Relaxed structures from a DFT study of an O vacancy in a stack of amorphous SiO2 between W(110) electrodes with 1.8 more O per nm²

They can include metastable forms and reference structures, such as a clean host or a free molecule. Learned potentials proposed many of the starting structures, and made any amorphous part.

A periodic cell (O87Si42W80), relaxed in r2SCAN:
209
Lattice="10.3903 0 0 -0.9665 10.9352 0 -0.2517 0.1854 28.5245" pbc="T T T"
W 9.828 2.691 0.03
W 1.818 4.715 0.043
W 9.405 8.102 0.028
W 4.078 9.581 0.035
W 9.17 10.829 0.026
W 1.516 7.551 0.067
W 8.129 7.112 2.126
W 3.514 0.337 2.174
W 0.886 0.981 2.193
W 8.594 1.679 2.154
W 5.948 2.376 2.22
W 3.305 3.05 2.182
W 0.631 3.699 2.196
W 8.365 4.402 2.166
W 5.696 5.098 2.165
W 3.06 5.796 2.179
W 0.395 6.44 2.202
W 5.473 7.839 2.166
W 2.823 8.539 2.192
W 0.167 9.193 2.218
W 7.882 9.862 2.153
W 5.228 10.58 2.214
W 7.394 0.654 4.438
W 4.74 1.339 4.439
W 2.09 2.01 4.428
W 9.809 2.691 4.44
W 7.154 3.383 4.419
W 4.484 4.075 4.446
W 1.842 4.744 4.424
W 9.568 5.433 4.39
W 6.911 6.109 4.415
W 4.255 6.807 4.411
W 1.613 7.477 4.425
W 9.333 8.171 4.406
W 6.68 8.844 4.398
W 4.011 9.552 4.438
W 1.364 10.225 4.431
W 9.089 10.905 4.418
W 0.626 3.719 6.63
W 0.394 6.434 6.649
W 8.127 7.149 6.617
W 5.452 7.821 6.636
W 7.903 9.913 6.633
W 3.539 0.293 6.701
W 0.87 0.981 6.688
W 8.61 1.685 6.69
W 5.944 2.351 6.726
W 3.294 3.038 6.678
W 8.35 4.404 6.671
W 5.703 5.087 6.66
W 3.022 5.778 6.704
W 2.806 8.502 6.658
W 0.181 9.153 6.652
W 5.226 10.573 6.697
W 4.222 6.88 8.725
W 1.987 2.001 8.8
W 7.161 3.411 8.804
W 9.609 5.423 8.763
W 9.363 8.181 8.779
W 6.703 8.849 8.762
W 1.43 10.112 8.843
W 9.105 10.799 8.849
W 9.764 2.717 8.896
W 1.813 4.747 8.851
W 6.974 6.203 8.877
W 4.074 9.49 8.905
W 7.367 0.635 9.048
W 4.719 1.331 9.007
W 4.417 4.005 8.98
W 1.564 7.475 9.238
O 2.972 0.686 10.014
O 6.139 4.59 10.235
O 0.42 1.493 10.313
O 8.197 2.453 10.43
O 3.14 4.759 10.577
O 4.506 2.658 10.693
Si 7.707 7.817 10.895
Si 6.014 9.898 10.91
O 1.292 7.355 11.144
Si 6.896 5.528 11.409
O 4.413 9.671 11.438
Si 3.442 3.508 11.603
O 9.056 7.311 11.724
Si 0.752 1.886 11.895
O 6.925 8.894 11.918
O 2.104 2.726 11.998
Si 8.377 2.989 11.991
O 8.012 4.554 12.077
Si 0.159 7.499 12.302
O 9.917 2.793 12.405
O 5.808 5.928 12.536
O 0.864 0.595 12.822
O 0.158 8.986 12.897
Si 3.854 10.074 12.917
O 2.301 10.447 12.869
O 7.44 2.196 13.005
O 4.061 4.028 12.993
O 5.594 0.469 13.351
Si 0.8 10.341 13.424
O 0.432 6.485 13.562
Si 4.905 5.222 13.674
O 4.191 8.909 13.972
Si 6.795 1.205 14.091
O 3.959 6.317 14.354
O 7.885 0.137 14.635
O 5.818 4.609 14.826
Si 3.678 7.77 14.977
O 0.746 10.368 15.038
Si 0.746 6.95 15.09
O 2.082 7.863 15.108
O 6.181 2.036 15.332
O -0.382 7.966 15.633
Si 6.142 3.527 15.954
Si 8.548 0.119 16.114
O 0.912 5.747 16.133
Si -0.086 9.484 16.121
O 8.855 10.125 16.255
O 8.977 1.625 16.441
O 7.648 3.922 16.415
O 4.34 7.997 16.428
O 5.023 3.529 17.123
Si 8.777 3.031 17.16
O -0.144 3.663 17.17
O 6.522 10.493 17.169
Si 0.971 4.789 17.423
O 2.481 4.223 17.498
O 0.71 9.474 17.52
Si 4.258 7.852 18.037
O 5.18 0.304 18.084
Si 3.769 3.513 18.159
O 4.901 6.414 18.389
Si 5.589 10.462 18.447
O 2.719 8.062 18.545
O 3.307 2.023 18.578
O 8.167 2.821 18.633
O 0.578 5.478 18.842
O 5.211 8.928 18.779
Si 1.512 9.12 18.87
Si 4.093 0.765 19.2
O 4.284 4.219 19.528
O 2.115 10.487 19.492
O 6.827 4.954 19.643
O 7.236 0.227 19.741
Si 5.286 5.484 19.661
Si 7.821 3.696 19.943
O 0.475 8.549 19.972
Si 0.237 5.031 20.371
O 4.932 1.15 20.538
O 9.244 4.203 20.501
Si 6.515 1.142 20.882
O 7.085 2.659 20.937
O 1.508 4.175 20.918
O 4.984 6.325 20.991
O 0.007 6.33 21.275
Si 0.148 7.919 21.427
O 3.987 8.544 22.062
O 9.165 8.499 22.063
O 2.794 2.172 22.225
Si 5.089 7.353 22.224
O 6.804 0.48 22.322
Si 2.061 3.613 22.333
O 6.586 7.949 22.265
O 1.385 8.162 22.43
O 2.295 10.591 22.557
Si 2.658 9.05 22.844
O 9.241 1.44 22.878
O 3.154 4.595 22.989
Si 7.893 8.461 23.064
Si 2.766 0.98 23.331
O 0.733 3.398 23.255
Si 8.01 0.497 23.39
O 4.793 6.536 23.585
O 7.586 9.938 23.643
O 1.209 0.891 23.846
Si 0.055 2.038 23.811
Si 3.887 5.352 24.21
O 8.192 7.478 24.321
O 2.921 8.868 24.421
O 3.715 1.218 24.628
O 7.462 1.149 24.779
O 2.696 5.966 25.1
O 9.685 2.449 25.198
O 7.301 3.799 25.17
O 4.812 4.45 25.181
Si 8.095 2.443 25.516
Si 7.987 6.998 25.842
Si 2.47 8.891 25.947
Si 6.158 4.554 26.131
O 6.562 6.205 26.083
Si 3.36 1.07 26.243
O 1.423 7.684 26.34
O 1.76 10.337 26.285
O 1.917 1.914 26.377
O 9.158 6.015 26.366
Si 2.036 6.056 26.578
O 3.812 8.574 26.843
O 7.871 8.272 26.877
O 7.961 2.337 27.171
O 7.297 10.675 27.349
W 1.78 2.217 28.249
W 9.368 5.582 28.272
W 6.499 9.106 28.418
W 7.071 0.86 28.493
W 4.482 1.48 28.503
W 6.794 3.605 28.476
W 4.209 4.278 28.495
W 6.614 6.252 28.497
W 4.044 7.015 28.484
W 1.11 10.422 28.506

A periodic cell (O87Si42W80), relaxed in r2SCAN:
209
Lattice="10.3903 0 0 -0.9665 10.9352 0 -0.2517 0.1854 28.5245" pbc="T T T"
W 9.826 2.687 0.04
W 9.409 8.097 0.042
W 4.08 9.577 0.046
W 9.172 10.826 0.038
W 1.822 4.711 0.052
W 1.519 7.548 0.078
W 8.134 7.109 2.139
W 3.518 0.335 2.186
W 0.891 0.976 2.207
W 8.599 1.675 2.164
W 5.953 2.37 2.23
W 3.31 3.047 2.194
W 0.635 3.695 2.207
W 8.37 4.398 2.176
W 5.701 5.095 2.172
W 3.062 5.792 2.189
W 0.399 6.436 2.214
W 5.476 7.835 2.177
W 2.826 8.536 2.204
W 0.172 9.19 2.232
W 7.887 9.858 2.167
W 5.232 10.577 2.227
W 2.095 2.005 4.444
W 7.161 3.378 4.427
W 1.846 4.74 4.438
W 9.574 5.43 4.404
W 6.918 6.105 4.423
W 4.259 6.803 4.418
W 1.616 7.476 4.439
W 9.341 8.168 4.424
W 6.687 8.84 4.411
W 4.015 9.55 4.448
W 1.367 10.219 4.449
W 9.096 10.899 4.433
W 7.401 0.649 4.453
W 4.746 1.335 4.452
W 9.816 2.686 4.453
W 4.487 4.07 4.452
W 0.634 3.715 6.643
W 8.139 7.149 6.634
W 5.453 7.824 6.636
W 3.548 0.288 6.716
W 0.876 0.976 6.703
W 8.616 1.679 6.703
W 5.949 2.352 6.741
W 3.305 3.036 6.697
W 8.362 4.394 6.678
W 5.713 5.086 6.66
W 3.029 5.773 6.711
W 0.397 6.432 6.672
W 2.812 8.5 6.669
W 0.186 9.145 6.685
W 7.915 9.9 6.655
W 5.234 10.566 6.713
W 4.228 6.875 8.728
W 1.991 2.001 8.81
W 7.169 3.41 8.826
W 9.619 5.398 8.77
W 6.939 6.154 8.827
W 6.704 8.813 8.785
W 9.772 2.708 8.911
W 1.834 4.743 8.868
W 9.354 8.157 8.86
W 4.085 9.494 8.925
W 1.446 10.118 8.857
W 9.117 10.791 8.863
W 4.735 1.33 9.02
W 4.446 4.026 9.013
W 7.381 0.623 9.05
W 1.608 7.479 9.204
O 2.981 0.696 10.028
O 0.407 1.478 10.334
O 6.188 4.628 10.281
O 8.207 2.48 10.452
O 3.15 4.758 10.606
O 4.515 2.667 10.703
Si 7.584 7.788 10.922
Si 6.046 9.89 10.928
O 1.403 7.374 11.136
O 9.203 7.51 11.315
O 4.421 9.668 11.422
Si 6.888 5.56 11.497
Si 3.435 3.495 11.617
Si 0.736 1.882 11.91
O 2.086 2.725 11.984
Si 8.371 3.008 12.015
O 6.929 8.901 11.993
O 8.028 4.584 12.127
Si 0.191 7.551 12.193
O 9.905 2.786 12.438
O 5.736 5.898 12.576
O 0.874 0.605 12.85
O 0.148 9.002 12.864
Si 3.862 10.034 12.913
O 2.312 10.433 12.891
O 7.406 2.208 13
O 4.029 3.971 13.034
O 5.622 0.404 13.382
Si 0.803 10.338 13.43
O 0.286 6.507 13.465
Si 4.861 5.171 13.716
O 4.178 8.826 13.929
Si 6.811 1.187 14.091
O 3.912 6.243 14.423
O 7.943 0.151 14.615
O 5.82 4.569 14.834
Si 0.665 6.933 15.002
Si 3.614 7.729 14.955
O 2.013 7.829 14.979
O 0.722 10.344 15.042
O 6.195 1.999 15.344
O -0.434 7.953 15.597
Si 6.149 3.492 15.963
Si 8.558 0.12 16.114
O 0.861 5.732 16.056
Si -0.107 9.453 16.12
O 8.843 10.103 16.31
O 9.01 1.615 16.45
O 7.655 3.9 16.409
O 4.217 8.007 16.422
O 5.026 3.505 17.126
O 6.48 10.526 17.13
Si 8.79 3.022 17.16
O -0.135 3.66 17.168
O 2.487 4.259 17.445
Si 0.966 4.808 17.377
O 0.715 9.409 17.502
Si 4.223 7.859 18.033
O 5.145 0.324 18.066
Si 3.752 3.529 18.138
O 4.897 6.431 18.366
Si 5.558 10.483 18.417
O 3.272 2.047 18.568
O 8.171 2.815 18.629
O 2.706 8.056 18.605
O 5.19 8.945 18.736
O 0.588 5.494 18.806
Si 1.493 9.121 18.88
Si 4.062 0.787 19.185
O 4.259 4.243 19.505
O 2.079 10.51 19.469
O 6.811 4.956 19.615
Si 5.274 5.497 19.638
O 7.207 0.24 19.715
Si 7.813 3.706 19.925
O 0.445 8.58 19.983
Si 0.241 5.042 20.337
O 4.912 1.17 20.518
O 9.236 4.232 20.469
Si 6.496 1.156 20.863
O 7.075 2.672 20.922
O 1.499 4.172 20.896
O 4.973 6.333 20.972
O 0.023 6.338 21.251
Si 0.145 7.925 21.432
O 3.992 8.548 22.07
O 9.164 8.489 22.083
O 2.785 2.173 22.221
Si 5.084 7.345 22.218
O 6.788 0.493 22.303
Si 2.043 3.612 22.317
O 6.588 7.923 22.262
O 1.388 8.167 22.426
O 2.299 10.594 22.56
Si 2.66 9.053 22.849
O 9.229 1.429 22.866
O 3.127 4.596 22.988
Si 7.881 8.454 23.071
O 0.71 3.392 23.231
Si 2.76 0.983 23.331
Si 7.99 0.497 23.377
O 4.783 6.522 23.573
O 7.553 9.933 23.631
O 1.201 0.891 23.84
Si 0.041 2.032 23.798
Si 3.876 5.344 24.207
O 8.181 7.485 24.339
O 2.915 8.867 24.426
O 3.705 1.222 24.632
O 7.45 1.148 24.771
O 2.695 5.965 25.106
O 9.677 2.442 25.188
O 7.292 3.792 25.175
O 4.805 4.442 25.174
Si 8.089 2.435 25.516
Si 7.978 6.99 25.854
Si 2.471 8.889 25.955
Si 6.146 4.545 26.133
O 6.554 6.195 26.086
Si 3.357 1.069 26.249
O 1.761 10.335 26.294
O 1.911 1.909 26.386
O 9.154 6.012 26.375
O 1.426 7.682 26.351
Si 2.039 6.054 26.587
O 3.813 8.573 26.85
O 7.858 8.255 26.902
O 7.962 2.329 27.172
O 7.301 10.668 27.36
W 1.781 2.212 28.256
W 9.372 5.575 28.281
W 6.499 9.103 28.434
W 7.075 0.857 28.502
W 4.483 1.474 28.513
W 6.797 3.6 28.483
W 4.213 4.274 28.505
W 6.617 6.247 28.506
W 4.046 7.012 28.493
W 1.112 10.417 28.518
